Relaxed point defects in InYO3 (Ibca)

Each is one defect in a periodic cell, named by the atoms that it adds and removes. Nearby atoms may have rearranged, and its site needn't be the most stable one. Unless it was free, the lattice is the bulk crystal's, which may come from another functional.

One interstitial In atom (In17O48Y16, charge +1), loosely relaxed in r2SCAN:
81
Lattice="-10.3799 0 0 0 -10.3953 0 0 0 10.4152" pbc="T T T"
Y -2.599 -2.97 0.01
Y -2.605 -8.138 0.064
O -1.286 -1.398 0.843
O -6.645 -9.035 0.925
O -3.748 -6.482 1.024
O -8.905 -3.878 0.98
O -0.896 -9.002 1.298
O -9.443 -6.625 1.325
O -4.243 -3.79 1.298
O -6.157 -1.38 1.316
O -6.627 -6.075 1.398
O -1.383 -4.223 1.491
O -8.972 -0.958 1.467
O -3.768 -9.329 1.777
Y -5.327 -7.636 2.205
Y -10.316 -2.644 2.234
In -1.917 -0.14 2.379
In -7.505 -10.294 2.568
In -8.171 -5.206 2.582
In -2.962 -5.197 2.603
Y -0.062 -7.762 2.933
Y -5.203 -2.637 2.868
O -3.474 -1.311 3.285
O -6.507 -8.769 3.689
O -1.378 -6.125 3.733
O -6.578 -4.261 3.7
O -9.171 -9.397 3.752
O -9.404 -3.802 3.847
O -4.241 -6.711 3.916
O -0.824 -1.413 3.861
In -3.939 -9.637 4.036
O -1.748 -9.078 4.097
O -6.732 -1.347 4.121
O -8.968 -6.494 4.173
O -3.762 -3.93 4.192
Y -2.559 -2.28 5.141
Y -7.866 -8.062 5.222
In -10.369 -5.157 5.204
In -5.218 -5.192 5.201
Y -7.811 -3.012 5.18
In -10.368 -0.017 5.233
Y -2.543 -7.254 5.32
In -5.697 -0.287 5.61
O -6.634 -6.501 6.242
O -1.446 -3.845 6.2
O -8.831 -1.317 6.245
O -9.482 -8.975 6.541
O -6.171 -3.719 6.511
O -4.163 -1.458 6.534
O -3.35 -8.825 6.606
O -0.902 -6.515 6.581
O -3.829 -6.04 6.709
O -9.005 -4.216 6.685
O -1.354 -0.998 6.662
O -6.642 -9.315 6.814
Y -5.104 -7.747 7.531
Y -10.363 -2.599 7.475
In -7.432 -5.186 7.801
In -2.216 -5.149 7.835
In -8.2 -10.388 7.855
In -2.867 -0.006 7.876
Y -5.156 -2.63 8.146
Y -0.053 -7.792 8.151
O -9.027 -6.165 8.901
O -3.795 -4.208 8.942
O -6.545 -0.987 8.859
O -1.355 -9.429 9.009
O -6.155 -6.586 9.07
O -0.969 -3.781 9.072
O -9.365 -1.43 9.063
O -4.248 -8.931 9.238
O -8.916 -9.045 9.367
O -1.499 -6.524 9.419
O -6.649 -3.865 9.36
O -3.718 -1.3 9.418
In -10.293 -10.386 10.355
In -5.229 -10.384 10.403
Y -7.808 -7.401 10.364
In -5.191 -5.174 10.372
In -0.011 -5.202 10.403
Y -7.75 -2.24 10.396

One interstitial In atom (In17O48Y16, charge +2, atomic moments summing to 0.8 μB), loosely relaxed in r2SCAN:
81
Lattice="-10.3799 0 0 0 -10.3953 0 0 0 10.4152" pbc="T T T"
Y -2.591 -8.133 0.037
O -1.346 -1.377 0.887
O -6.639 -9.027 1.009
O -3.761 -6.492 1.021
O -8.899 -3.869 0.989
O -0.917 -8.993 1.292
O -9.433 -6.614 1.326
O -4.221 -3.784 1.305
O -6.146 -1.383 1.304
O -6.629 -6.075 1.405
O -1.37 -4.221 1.479
O -8.989 -0.961 1.457
O -3.782 -9.317 1.769
Y -5.318 -7.606 2.177
Y -10.325 -2.629 2.232
In -1.996 -0.125 2.412
In -7.459 -10.366 2.558
In -8.17 -5.187 2.583
In -2.928 -5.196 2.582
Y -0.024 -7.77 2.916
Y -5.206 -2.637 2.886
O -3.651 -1.108 3.516
O -9.036 -9.381 3.72
O -1.36 -6.138 3.733
O -6.557 -4.276 3.704
O -9.412 -3.797 3.849
O -6.147 -8.998 3.89
O -4.198 -6.781 3.922
O -0.887 -1.406 3.851
In -3.991 -9.48 4.096
O -1.709 -9.068 4.112
O -6.756 -1.393 4.088
O -8.933 -6.509 4.173
O -3.734 -3.932 4.165
Y -7.828 -8.088 5.222
In -10.349 -5.156 5.207
In -5.187 -5.202 5.203
Y -7.811 -3.04 5.182
Y -2.571 -2.268 5.168
In -10.357 -0.011 5.204
Y -2.474 -7.234 5.329
In -5.815 -0.372 5.685
O -3.66 -8.991 6.24
O -6.631 -6.496 6.226
O -1.45 -3.855 6.211
O -8.826 -1.302 6.223
O -9.473 -8.956 6.509
O -6.144 -3.735 6.508
O -4.185 -1.431 6.539
O -0.877 -6.516 6.596
O -3.791 -6.104 6.721
O -9 -4.209 6.698
O -1.367 -0.972 6.653
O -6.688 -9.283 6.847
Y -5.155 -7.738 7.509
Y -10.367 -2.589 7.471
In -2.916 -10.389 7.821
In -7.43 -5.18 7.804
In -2.202 -5.145 7.845
In -8.226 -10.379 7.867
Y -0.012 -7.78 8.162
Y -5.163 -2.634 8.164
O -1.385 -9.402 8.939
O -9.008 -6.156 8.914
O -3.793 -4.212 8.93
O -6.554 -0.971 8.856
O -4.211 -8.958 9.138
O -6.153 -6.588 9.082
O -0.95 -3.766 9.075
O -9.398 -1.419 9.07
O -8.929 -9.045 9.394
O -1.481 -6.518 9.419
O -6.65 -3.858 9.361
O -3.724 -1.298 9.406
In -10.335 -10.386 10.361
In -5.22 -10.382 10.386
Y -7.812 -7.401 10.372
In -10.374 -5.185 10.4
In -5.193 -5.156 10.374
Y -2.589 -2.967 10.404
Y -7.768 -2.235 10.388

O in place of one Y atom (In16O49Y15, charge +1, atomic moments summing to 1.7 μB), loosely relaxed in r2SCAN:
80
Lattice="-10.3799 0 0 0 -10.3953 0 0 0 10.4152" pbc="T T T"
In -5.268 -5.166 0.014
In -0.129 -0.073 0.066
O -6.938 -9.009 0.745
O -3.725 -6.5 1.035
O -8.918 -3.778 1.022
O -1.535 -1.34 1.065
O -1.044 -8.995 1.348
O -4.271 -3.741 1.292
O -3.936 -9.399 1.436
O -9.535 -6.503 1.38
O -6.202 -1.248 1.356
O -6.525 -6.07 1.525
O -1.405 -4.208 1.511
O -9.068 -0.943 1.505
Y -5.271 -7.714 2.213
Y -0.04 -2.627 2.316
In -8.174 -5.225 2.529
In -2.296 -10.379 2.623
In -2.958 -5.21 2.6
In -7.543 -0.101 2.737
Y -0.012 -7.804 2.921
Y -5.214 -2.614 2.916
O -6.261 -9.03 3.721
O -1.394 -6.191 3.728
O -6.583 -4.241 3.694
O -3.836 -0.984 3.699
O -9.07 -9.45 3.797
O -4.266 -6.671 3.862
O -9.43 -3.823 3.884
O -1.001 -1.427 3.904
O -1.475 -9.083 4.195
O -8.928 -6.556 4.179
O -3.748 -3.894 4.158
O -6.662 -1.378 4.223
Y -7.793 -8.154 5.201
Y -2.602 -7.443 5.2
In -5.206 -5.231 5.187
In 0 -5.233 5.212
Y -7.791 -3.046 5.204
Y -2.603 -2.279 5.204
In -5.167 -0.007 5.16
In -0.038 -0.01 5.245
O -3.726 -9.083 6.206
O -6.658 -6.553 6.214
O -1.453 -3.895 6.25
O -8.925 -1.382 6.19
O -0.934 -6.672 6.545
O -6.151 -3.822 6.527
O -4.206 -1.427 6.503
O -6.517 -9.448 6.609
O -9.328 -9.031 6.682
O -3.807 -6.19 6.674
O -9.002 -4.256 6.727
O -1.369 -0.984 6.709
Y -5.194 -7.8 7.478
Y -10.374 -2.612 7.496
In -8.042 -0.102 7.671
In -2.914 -10.379 7.78
In -2.254 -5.207 7.807
In -7.382 -5.215 7.869
Y -5.161 -2.628 8.096
Y -10.319 -7.724 8.189
O -9.054 -6.051 8.886
O -3.803 -4.212 8.904
O -6.517 -0.943 8.903
O -1.267 -9.394 8.966
O -6.044 -6.494 9.007
O -4.161 -8.993 9.051
O -0.937 -3.74 9.119
O -9.383 -1.248 9.052
O -3.669 -1.338 9.341
O -1.471 -6.5 9.367
O -6.667 -3.774 9.388
O -8.645 -9.006 9.646
In -5.077 -0.07 10.34
O -7.782 -8.221 10.395
Y -2.605 -8.102 10.412
In -10.338 -5.155 10.412
Y -2.606 -2.998 10.414
Y -7.793 -2.165 10.412

O in place of one Y atom (In16O49Y15, charge -1), loosely relaxed in r2SCAN:
80
Lattice="-10.3799 0 0 0 -10.3953 0 0 0 10.4152" pbc="T T T"
In -5.293 -5.181 0.025
In -0.075 -0.039 0.067
O -6.871 -9.161 0.785
O -3.719 -6.517 1.036
O -8.911 -3.771 1.011
O -1.513 -1.327 1.056
O -4.262 -3.758 1.299
O -3.915 -9.411 1.445
O -1.035 -8.989 1.357
O -6.181 -1.321 1.352
O -9.619 -6.435 1.463
O -1.421 -4.187 1.51
O -9.062 -0.961 1.518
O -6.51 -6.07 1.559
Y -5.301 -7.716 2.192
Y -0.034 -2.638 2.301
In -8.175 -5.241 2.514
In -2.288 -10.378 2.615
In -2.96 -5.211 2.596
In -7.517 -0.054 2.673
Y -0.006 -7.768 2.92
Y -5.22 -2.618 2.921
O -6.595 -4.211 3.712
O -3.832 -0.986 3.705
O -9.052 -9.441 3.767
O -6.232 -9.012 3.754
O -4.264 -6.663 3.85
O -1.41 -6.173 3.753
O -9.432 -3.812 3.881
O -0.993 -1.425 3.902
O -1.481 -9.085 4.199
O -8.929 -6.55 4.224
O -3.749 -3.886 4.166
O -6.664 -1.342 4.207
In -5.181 -10.39 5.173
In -0.03 -10.391 5.238
Y -7.794 -8.164 5.202
Y -2.606 -7.438 5.203
In -10.365 -5.228 5.23
In -5.223 -5.227 5.179
Y -7.795 -3.017 5.204
Y -2.604 -2.266 5.206
O -3.729 -9.084 6.211
O -6.657 -6.551 6.181
O -1.457 -3.886 6.243
O -8.925 -1.341 6.207
O -6.156 -3.81 6.527
O -4.215 -1.422 6.508
O -6.538 -9.437 6.641
O -9.359 -9.009 6.642
O -0.947 -6.664 6.556
O -3.798 -6.17 6.653
O -8.994 -4.21 6.697
O -1.378 -0.985 6.708
Y -5.202 -7.765 7.491
Y -10.368 -2.618 7.492
In -8.073 -0.052 7.737
In -2.921 -10.375 7.797
In -2.246 -5.21 7.812
In -7.408 -5.236 7.891
Y -5.172 -2.634 8.108
Y -10.287 -7.719 8.209
O -9.069 -6.079 8.841
O -5.953 -6.415 8.937
O -3.781 -4.181 8.897
O -6.525 -0.96 8.891
O -1.285 -9.413 8.967
O -4.167 -8.985 9.054
O -0.941 -3.764 9.111
O -9.411 -1.326 9.066
O -1.485 -6.52 9.369
O -6.674 -3.766 9.398
O -3.694 -1.324 9.358
O -8.7 -9.17 9.595
O -7.729 -8.334 10.325
In -5.133 -0.035 10.347
Y -2.601 -8.121 10.413
In -10.286 -5.191 10.381
Y -2.601 -2.991 10.412
Y -7.793 -2.17 10.412

O in place of one Y atom (In16O49Y15, charge -3), loosely relaxed in r2SCAN:
80
Lattice="-10.3799 0 0 0 -10.3953 0 0 0 10.4152" pbc="T T T"
In -0.012 -10.359 0.036
Y -7.87 -7.434 0.02
Y -2.56 -8.165 0.056
O -8.973 -3.793 0.916
O -6.696 -9.086 1.006
O -3.743 -6.513 1.008
O -1.496 -1.36 1.016
O -9.385 -6.493 1.228
O -1.032 -9.053 1.288
O -4.248 -3.776 1.274
O -6.174 -1.416 1.291
O -6.533 -6.145 1.398
O -1.426 -4.194 1.444
O -3.867 -9.412 1.488
O -9.01 -1.008 1.454
Y -0.032 -2.607 2.237
Y -5.248 -7.789 2.255
In -8.166 -5.143 2.402
In -2.181 -10.318 2.604
In -2.998 -5.177 2.583
In -7.434 -0.037 2.596
Y -5.189 -2.589 2.905
O -6.591 -4.172 3.611
O -3.785 -0.997 3.664
O -6.084 -9.051 3.844
O -9.41 -3.855 3.809
O -8.862 -9.782 3.905
O -8.071 -6.594 3.879
O -4.286 -6.639 3.85
O -1.572 -5.894 3.864
O -0.968 -1.53 3.886
O -3.82 -3.854 4.19
O -6.591 -1.38 4.199
O -1.617 -9.248 4.326
O -9.269 -6.767 4.754
Y -2.52 -7.45 5.091
In -5.276 -5.253 5.144
Y -7.82 -2.98 5.147
Y -7.822 -8.335 5.177
In -0.142 -5.131 5.183
Y -2.617 -2.244 5.176
In -5.146 -0.009 5.173
In -0.035 -0.004 5.163
O -3.754 -9.067 6.245
O -6.656 -6.57 6.26
O -1.529 -3.842 6.28
O -8.925 -1.391 6.257
O -6.204 -3.8 6.486
O -4.232 -1.429 6.516
O -9.459 -9.075 6.599
O -1.042 -6.619 6.562
O -3.844 -6.184 6.643
O -6.557 -9.473 6.706
O -9.05 -4.205 6.662
O -1.405 -1.012 6.703
Y -5.196 -7.8 7.455
Y -0.024 -2.599 7.484
In -2.961 -10.377 7.789
In -7.476 -5.24 7.753
In -2.294 -5.235 7.782
In -8.18 -0.017 7.799
Y -0.029 -7.807 8.1
Y -5.227 -2.609 8.091
O -9.034 -6.199 8.847
O -1.405 -9.413 8.892
O -3.852 -4.22 8.885
O -6.581 -0.983 8.896
O -4.225 -8.968 9.098
O -6.195 -6.636 9.073
O -1.006 -3.801 9.074
O -9.457 -1.404 9.093
O -6.689 -3.875 9.335
O -8.934 -9.082 9.385
O -1.516 -6.527 9.367
O -3.767 -1.327 9.356
In -5.203 -10.371 10.401
In -5.206 -5.219 10.36
In -0.066 -5.229 10.405
Y -2.615 -2.953 10.384
Y -7.806 -2.214 10.374

O in place of one Y atom (In16O49Y15, charge -5), loosely relaxed in r2SCAN:
80
Lattice="-10.3799 0 0 0 -10.3953 0 0 0 10.4152" pbc="T T T"
O -6.674 -9.089 1.007
O -3.721 -6.508 0.998
O -8.916 -3.846 0.979
O -1.468 -1.367 0.953
O -1.042 -9.07 1.207
O -9.357 -6.53 1.225
O -4.231 -3.783 1.269
O -6.157 -1.424 1.282
O -3.875 -9.41 1.402
O -6.532 -6.189 1.435
O -1.395 -4.191 1.441
O -8.984 -1.013 1.456
Y -5.191 -7.8 2.259
Y -0.001 -2.593 2.256
In -2.242 -10.37 2.458
In -8.192 -5.258 2.527
In -2.954 -5.171 2.594
In -7.432 -0.033 2.604
Y -5.202 -2.616 2.901
O -6.541 -4.243 3.624
O -3.864 -1 3.6
O -6.192 -8.959 3.84
O -4.209 -6.621 3.827
O -9.428 -3.744 3.839
O -0.963 -1.395 3.807
O -8.904 -9.763 3.873
O -1.487 -5.83 3.864
O -1.992 -9.244 4.116
O -8.603 -6.342 4.218
O -3.772 -3.821 4.166
O -6.601 -1.378 4.168
In -5.155 -10.334 5.134
In -0.221 -10.039 5.064
In -10.279 -5.392 5.135
In -5.2 -5.259 5.144
Y -7.79 -3.028 5.147
Y -2.564 -2.162 5.12
Y -8.052 -8.208 5.164
Y -2.343 -7.393 5.156
O -0.123 -7.909 5.452
O -3.697 -9.02 6.244
O -6.668 -6.578 6.223
O -1.569 -3.649 6.303
O -8.639 -1.583 6.449
O -6.139 -3.829 6.49
O -4.203 -1.389 6.486
O -6.477 -9.451 6.641
O -3.847 -6.14 6.641
O -9.035 -4.308 6.634
O -1.312 -0.859 6.596
O -9.199 -9.306 6.766
O -1.077 -6.241 6.751
Y -5.18 -7.794 7.398
Y -10.352 -2.567 7.4
In -2.936 -10.355 7.744
In -7.44 -5.248 7.743
In -2.311 -5.066 7.806
In -8.015 -0.097 7.844
Y -0.006 -7.818 7.854
Y -5.192 -2.599 8.059
O -1.383 -9.357 8.797
O -8.998 -6.246 8.8
O -3.869 -4.189 8.918
O -6.494 -1.011 8.953
O -4.223 -8.964 9.062
O -6.159 -6.633 9.063
O -0.951 -3.734 9.09
O -9.426 -1.453 9.131
O -6.664 -3.883 9.326
O -3.707 -1.321 9.321
O -8.913 -9.097 9.428
O -1.473 -6.491 9.404
In -10.352 -10.351 10.391
In -5.178 -10.368 10.389
Y -2.526 -8.13 10.383
Y -7.861 -7.456 10.398
In -5.213 -5.231 10.389
In -0.022 -5.244 10.377
Y -2.584 -2.956 10.383
Y -7.798 -2.26 10.4

O in place of one Y atom (In16O49Y15, charge +2, atomic moments summing to 2.6 μB), relaxed in r2SCAN:
80
Lattice="-10.3799 0 0 0 -10.3953 0 0 0 10.4152" pbc="T T T"
In -0.029 -5.15 0.058
In -0.127 -0.072 0.067
O -6.95 -8.92 0.755
O -3.752 -6.503 1.028
O -8.946 -3.769 1.03
O -1.537 -1.333 1.071
O -1.05 -8.998 1.344
O -4.268 -3.747 1.273
O -9.555 -6.504 1.38
O -6.205 -1.234 1.351
O -3.938 -9.39 1.453
O -1.423 -4.192 1.528
O -9.065 -0.937 1.496
O -6.54 -5.963 1.591
Y -5.237 -7.758 2.242
Y -0.05 -2.597 2.317
In -2.297 -10.382 2.635
In -8.315 -5.2 2.573
In -2.957 -5.213 2.603
In -7.55 -0.12 2.746
Y -0.012 -7.809 2.917
Y -5.211 -2.621 2.892
O -6.591 -4.315 3.626
O -6.254 -9.053 3.723
O -1.403 -6.197 3.73
O -3.843 -1.001 3.691
O -9.065 -9.46 3.806
O -4.259 -6.686 3.847
O -9.46 -3.81 3.915
O -1.01 -1.422 3.909
O -1.479 -9.09 4.195
O -8.952 -6.558 4.211
O -3.763 -3.905 4.151
O -6.666 -1.423 4.216
Y -7.792 -8.159 5.202
Y -2.602 -7.458 5.203
In -5.181 -5.25 5.18
In -0.024 -5.251 5.226
Y -7.792 -3.062 5.203
Y -2.602 -2.29 5.203
In -5.163 -0.021 5.161
In -0.041 -0.02 5.246
O -3.725 -9.091 6.21
O -6.631 -6.559 6.194
O -8.918 -1.422 6.19
O -1.441 -3.905 6.255
O -6.125 -3.811 6.491
O -4.194 -1.424 6.496
O -6.52 -9.458 6.601
O -0.945 -6.687 6.558
O -9.331 -9.051 6.683
O -3.801 -6.196 6.675
O -1.362 -1.001 6.715
O -8.993 -4.315 6.78
Y -5.19 -7.808 7.488
Y -10.374 -2.622 7.515
In -8.036 -0.119 7.661
In -2.908 -10.382 7.771
In -7.27 -5.199 7.832
In -2.248 -5.213 7.803
Y -5.155 -2.597 8.089
Y -10.351 -7.759 8.164
O -9.044 -5.965 8.814
O -3.781 -4.191 8.877
O -6.52 -0.936 8.91
O -1.266 -9.392 8.953
O -6.028 -6.502 9.025
O -4.156 -8.997 9.063
O -0.936 -3.746 9.134
O -9.38 -1.235 9.055
O -3.668 -1.332 9.335
O -1.453 -6.501 9.378
O -6.638 -3.769 9.377
O -8.635 -8.925 9.647
In -5.174 -5.149 10.347
In -5.078 -0.071 10.339
O -7.788 -8.157 10.402
Y -2.602 -8.11 10.409
Y -2.602 -2.972 10.411
Y -7.792 -2.181 10.411

O in place of one Y atom (In16O49Y15, charge -2, atomic moments summing to 0.9 μB), loosely relaxed in r2SCAN:
80
Lattice="-10.3799 0 0 0 -10.3953 0 0 0 10.4152" pbc="T T T"
In -0.016 -10.362 0.042
Y -2.566 -8.167 0.047
Y -7.854 -7.438 0.015
O -8.987 -3.768 0.887
O -6.691 -9.08 1.018
O -3.74 -6.515 1.007
O -1.497 -1.361 1.025
O -1.029 -9.046 1.291
O -9.337 -6.46 1.27
O -4.246 -3.782 1.281
O -6.17 -1.415 1.298
O -6.523 -6.145 1.405
O -3.858 -9.411 1.489
O -1.418 -4.205 1.452
O -9.01 -1.001 1.464
Y -0.04 -2.598 2.238
Y -5.223 -7.798 2.252
In -8.115 -5.048 2.336
In -2.169 -10.312 2.603
In -2.991 -5.182 2.579
In -7.433 -0.045 2.592
Y -5.181 -2.593 2.906
O -6.596 -4.215 3.63
O -3.785 -0.992 3.66
O -8.259 -6.682 3.778
O -9.393 -3.889 3.793
O -8.862 -9.769 3.912
O -6.094 -9.044 3.857
O -4.263 -6.643 3.854
O -1.546 -5.909 3.86
O -0.951 -1.542 3.904
O -3.805 -3.855 4.193
O -6.594 -1.389 4.199
O -1.59 -9.242 4.325
O -9.318 -6.793 4.633
Y -2.516 -7.462 5.108
Y -7.788 -8.408 5.22
In -5.226 -5.244 5.166
In -0.211 -5.049 5.186
Y -7.818 -2.983 5.159
Y -2.622 -2.223 5.181
In -5.135 -0.021 5.168
In -0.032 -0.015 5.171
O -3.756 -9.07 6.239
O -6.705 -6.577 6.18
O -1.567 -3.822 6.304
O -8.914 -1.397 6.269
O -1.009 -6.593 6.549
O -6.209 -3.819 6.495
O -4.238 -1.429 6.519
O -9.44 -9.065 6.601
O -9.076 -4.24 6.633
O -6.554 -9.485 6.715
O -3.842 -6.191 6.657
O -1.402 -1.004 6.713
Y -5.201 -7.804 7.452
Y -0.031 -2.591 7.496
In -2.965 -10.375 7.797
In -7.48 -5.239 7.758
In -2.291 -5.236 7.805
In -8.185 -0.023 7.819
Y -0.031 -7.804 8.108
Y -5.227 -2.606 8.1
O -1.405 -9.404 8.891
O -9.036 -6.194 8.869
O -3.853 -4.223 8.891
O -6.577 -0.974 8.9
O -6.204 -6.623 9.045
O -4.237 -8.962 9.092
O -1.006 -3.799 9.081
O -9.461 -1.395 9.096
O -6.694 -3.873 9.342
O -8.939 -9.074 9.393
O -1.501 -6.529 9.378
O -3.765 -1.326 9.36
In -5.194 -10.37 10.407
In -5.197 -5.219 10.354
In -0.067 -5.227 10.414
Y -2.617 -2.951 10.393
Y -7.799 -2.193 10.368

O in place of one Y atom (In16O49Y15, charge -4, atomic moments summing to 0.9 μB), loosely relaxed in r2SCAN:
80
Lattice="-10.3799 0 0 0 -10.3953 0 0 0 10.4152" pbc="T T T"
O -1.461 -1.356 0.947
O -6.663 -9.091 0.995
O -3.718 -6.507 0.994
O -8.911 -3.853 0.973
O -1.026 -9.058 1.211
O -9.359 -6.541 1.23
O -4.23 -3.787 1.281
O -6.155 -1.423 1.282
O -3.854 -9.411 1.426
O -1.394 -4.202 1.435
O -8.983 -1 1.43
O -6.539 -6.187 1.454
Y -10.379 -2.594 2.213
Y -5.187 -7.799 2.256
In -2.201 -10.35 2.501
In -8.21 -5.27 2.558
In -2.937 -5.195 2.599
In -7.444 -0.01 2.594
Y -5.202 -2.613 2.902
O -6.561 -4.231 3.64
O -3.85 -0.989 3.608
O -8.912 -9.682 3.839
O -6.193 -8.939 3.845
O -4.199 -6.647 3.845
O -1.472 -5.915 3.848
O -9.407 -3.694 3.824
O -0.975 -1.484 3.807
O -1.798 -9.323 4.216
O -3.773 -3.84 4.165
O -6.607 -1.353 4.164
O -8.714 -6.281 4.294
In -5.172 -10.336 5.134
In -0.075 -10.305 5.111
Y -8.02 -8.149 5.13
Y -2.361 -7.453 5.135
In -5.198 -5.253 5.145
In -10.363 -5.187 5.139
Y -7.793 -2.985 5.146
Y -2.593 -2.174 5.122
O -0.064 -7.979 5.704
O -3.727 -9.027 6.22
O -6.656 -6.561 6.216
O -1.498 -3.721 6.218
O -8.897 -1.419 6.219
O -6.148 -3.8 6.488
O -4.228 -1.392 6.487
O -6.523 -9.452 6.647
O -3.833 -6.155 6.647
O -1.372 -0.931 6.646
O -9.21 -9.248 6.701
O -1.062 -6.286 6.658
O -9.001 -4.199 6.681
Y -5.191 -7.795 7.404
Y -0.005 -2.571 7.425
In -2.955 -10.356 7.749
In -7.431 -5.228 7.748
In -2.296 -5.11 7.786
In -8.047 -0.099 7.807
Y -0.001 -7.792 7.936
Y -5.179 -2.607 8.075
O -1.38 -9.373 8.807
O -8.992 -6.211 8.817
O -3.847 -4.201 8.908
O -6.515 -1.019 8.916
O -4.221 -8.968 9.061
O -6.162 -6.631 9.066
O -0.975 -3.753 9.076
O -9.39 -1.441 9.082
O -6.647 -3.884 9.336
O -3.718 -1.322 9.333
O -8.899 -9.094 9.37
O -1.47 -6.503 9.359
In -5.173 -10.376 10.392
In -10.352 -10.345 10.385
Y -2.525 -8.139 10.4
Y -7.855 -7.452 10.409
In -5.209 -5.229 10.394
In -0.017 -5.245 10.387
Y -2.594 -2.957 10.391
Y -7.783 -2.262 10.396

O in place of one In atom (In15O49Y16, charge +1, atomic moments summing to 1.7 μB), loosely relaxed in r2SCAN:
80
Lattice="-10.3799 0 0 0 -10.3953 0 0 0 10.4152" pbc="T T T"
In -5.208 -5.203 0.028
Y -2.62 -2.96 0.022
Y -7.702 -2.233 0.017
O -6.49 -9.011 0.766
O -3.754 -6.536 1.016
O -1.353 -1.334 1.024
O -8.928 -3.772 1.068
O -6.003 -1.523 1.188
O -0.932 -8.961 1.279
O -9.414 -6.546 1.297
O -4.235 -3.79 1.354
O -3.732 -9.43 1.481
O -6.588 -6.21 1.493
O -1.41 -4.238 1.514
O -8.988 -0.763 1.74
Y -5.21 -7.891 2.263
Y -0.078 -2.717 2.343
In -8.116 -5.201 2.603
In -3.031 -5.198 2.604
O -8.197 -0.004 2.605
In -2.184 -0.002 2.603
Y -0.077 -7.682 2.864
Y -5.211 -2.507 2.956
O -8.986 -9.638 3.467
O -1.406 -6.159 3.691
O -6.589 -4.194 3.711
O -3.731 -0.966 3.725
O -4.226 -6.599 3.849
O -9.414 -3.854 3.908
O -0.934 -1.438 3.926
O -6.006 -8.866 4.022
O -8.926 -6.626 4.137
O -1.353 -9.065 4.18
O -3.754 -3.857 4.189
O -6.486 -1.397 4.446
In -5.134 -10.378 5.232
Y -7.7 -8.167 5.187
Y -2.619 -7.438 5.183
In -10.373 -5.229 5.232
In -5.207 -5.198 5.177
Y -7.787 -2.967 5.24
Y -2.61 -2.279 5.233
In -0.113 -0.054 5.343
O -3.686 -9.07 6.239
O -6.671 -6.531 6.212
O -1.442 -3.887 6.262
O -8.948 -1.329 6.282
O -9.411 -8.982 6.415
O -0.989 -6.624 6.495
O -6.165 -3.815 6.551
O -4.185 -1.423 6.558
O -6.564 -9.386 6.744
O -3.818 -6.169 6.671
O -9.006 -4.234 6.716
O -1.387 -1.027 6.768
Y -5.18 -7.783 7.489
Y -10.369 -2.632 7.544
In -2.968 -10.394 7.808
In -7.414 -5.199 7.81
In -2.266 -5.199 7.81
In -8.108 -0.003 7.81
Y -10.369 -7.767 8.075
Y -5.181 -2.614 8.129
O -1.387 -9.37 8.854
O -9.006 -6.164 8.907
O -3.819 -4.228 8.949
O -6.563 -1.012 8.883
O -4.183 -8.969 9.063
O -6.168 -6.586 9.071
O -0.99 -3.772 9.126
O -9.409 -1.418 9.207
O -8.948 -9.071 9.34
O -1.441 -6.51 9.358
O -6.67 -3.865 9.41
O -3.684 -1.326 9.38
In -0.114 -10.344 10.278
Y -2.609 -8.116 10.39
Y -7.789 -7.433 10.379
In -10.374 -5.169 10.389
In -5.126 -0.015 10.383

O in place of one In atom (In15O49Y16, charge -1), relaxed in r2SCAN:
80
Lattice="-10.3799 0 0 0 -10.3953 0 0 0 10.4152" pbc="T T T"
In -5.208 -5.188 0.037
Y -2.62 -2.959 0.028
Y -7.707 -2.196 0.054
O -6.399 -8.899 0.673
O -3.749 -6.535 1.009
O -1.397 -1.333 1.024
O -8.925 -3.793 1.056
O -6.013 -1.552 1.178
O -0.963 -8.945 1.289
O -9.415 -6.566 1.306
O -4.202 -3.805 1.364
O -3.731 -9.433 1.486
O -6.589 -6.177 1.5
O -1.381 -4.232 1.506
O -9.12 -0.767 1.671
Y -5.233 -7.905 2.252
Y -0.047 -2.664 2.334
O -8.292 -10.381 2.592
In -8.13 -5.2 2.603
In -3.004 -5.199 2.603
In -2.197 -0.001 2.603
Y -0.046 -7.734 2.874
Y -5.235 -2.492 2.953
O -9.113 -9.622 3.545
O -1.381 -6.166 3.701
O -6.589 -4.221 3.707
O -3.731 -0.967 3.721
O -4.201 -6.592 3.841
O -9.415 -3.832 3.901
O -0.963 -1.454 3.919
O -6.009 -8.844 4.029
O -1.397 -9.066 4.183
O -8.924 -6.604 4.152
O -3.749 -3.863 4.197
O -6.406 -1.496 4.528
In -5.161 -10.387 5.213
Y -7.706 -8.205 5.15
Y -2.621 -7.44 5.178
In -10.364 -5.225 5.225
In -5.209 -5.212 5.168
Y -7.748 -2.959 5.234
Y -2.624 -2.269 5.231
In -0.056 -0.058 5.275
O -3.697 -9.072 6.227
O -6.675 -6.545 6.198
O -1.443 -3.887 6.255
O -8.937 -1.339 6.275
O -9.415 -8.987 6.445
O -0.986 -6.626 6.506
O -6.145 -3.843 6.573
O -4.162 -1.417 6.584
O -6.58 -9.391 6.746
O -3.813 -6.179 6.678
O -9.006 -4.235 6.718
O -1.368 -1.014 6.742
Y -5.19 -7.799 7.481
Y -10.364 -2.62 7.528
In -7.41 -5.199 7.81
In -2.259 -5.2 7.81
In -8.13 -0.002 7.811
In -2.948 -0.001 7.811
Y -10.363 -7.779 8.095
Y -5.188 -2.601 8.139
O -1.367 -9.385 8.88
O -9.005 -6.162 8.903
O -3.812 -4.221 8.943
O -6.58 -1.01 8.874
O -4.161 -8.982 9.036
O -6.145 -6.556 9.047
O -0.986 -3.774 9.116
O -9.415 -1.412 9.177
O -8.936 -9.06 9.348
O -1.443 -6.512 9.366
O -6.674 -3.852 9.422
O -3.697 -1.327 9.394
In -0.056 -10.341 10.347
Y -2.624 -8.13 10.391
Y -7.748 -7.438 10.387
In -10.365 -5.174 10.398
In -5.159 -0.013 10.407
